Relaxed crystal structures

Ba4Pb3 (I-43d), relaxed in r2SCAN+rVV10:
{"group": "I-43d", "cell": {"a": 10.571}, "sites": [["Ba", "16c", 0.0775, 0.0775, 0.0775], ["Pb", "12a", 0.375, 0, 0.25]]}

Na4Au3 (I-43d), relaxed in r2SCAN+rVV10:
{"group": "I-43d", "cell": {"a": 8.651}, "sites": [["Na", "16c", 0.0776, 0.0776, 0.0776], ["Au", "12a", 0.375, 0, 0.25]]}

Na4Au3 (I-43d), relaxed in PBEsol:
{"group": "I-43d", "cell": {"a": 8.692}, "sites": [["Na", "16c", 0.0777, 0.0777, 0.0777], ["Au", "12a", 0.375, 0, 0.25]]}

Tl4Te3 (I-43d), relaxed in r2SCAN+rVV10:
{"group": "I-43d", "cell": {"a": 9.631}, "sites": [["Tl", "16c", 0.0731, 0.0731, 0.0731], ["Te", "12a", 0.375, 0, 0.25]]}

Na3Bi4 (I-43d), relaxed in r2SCAN+rVV10:
{"group": "I-43d", "cell": {"a": 9.441}, "sites": [["Bi", "16c", 0.0929, 0.0929, 0.0929], ["Na", "12a", 0.375, 0, 0.25]]}

Hg3Tl4 (I-43d), relaxed in r2SCAN+rVV10:
{"group": "I-43d", "cell": {"a": 9.232}, "sites": [["Tl", "16c", 0.0749, 0.0749, 0.0749], ["Hg", "12a", 0.375, 0, 0.25]]}

Li3Hg4 (I-43d), relaxed in r2SCAN+rVV10:
{"group": "I-43d", "cell": {"a": 8.176}, "sites": [["Hg", "16c", 0.0809, 0.0809, 0.0809], ["Li", "12a", 0.375, 0, 0.25]]}

Na4Te3 (I-43d), relaxed in r2SCAN+rVV10:
{"group": "I-43d", "cell": {"a": 9.318}, "sites": [["Na", "16c", 0.0783, 0.0783, 0.0783], ["Te", "12a", 0.375, 0, 0.25]]}
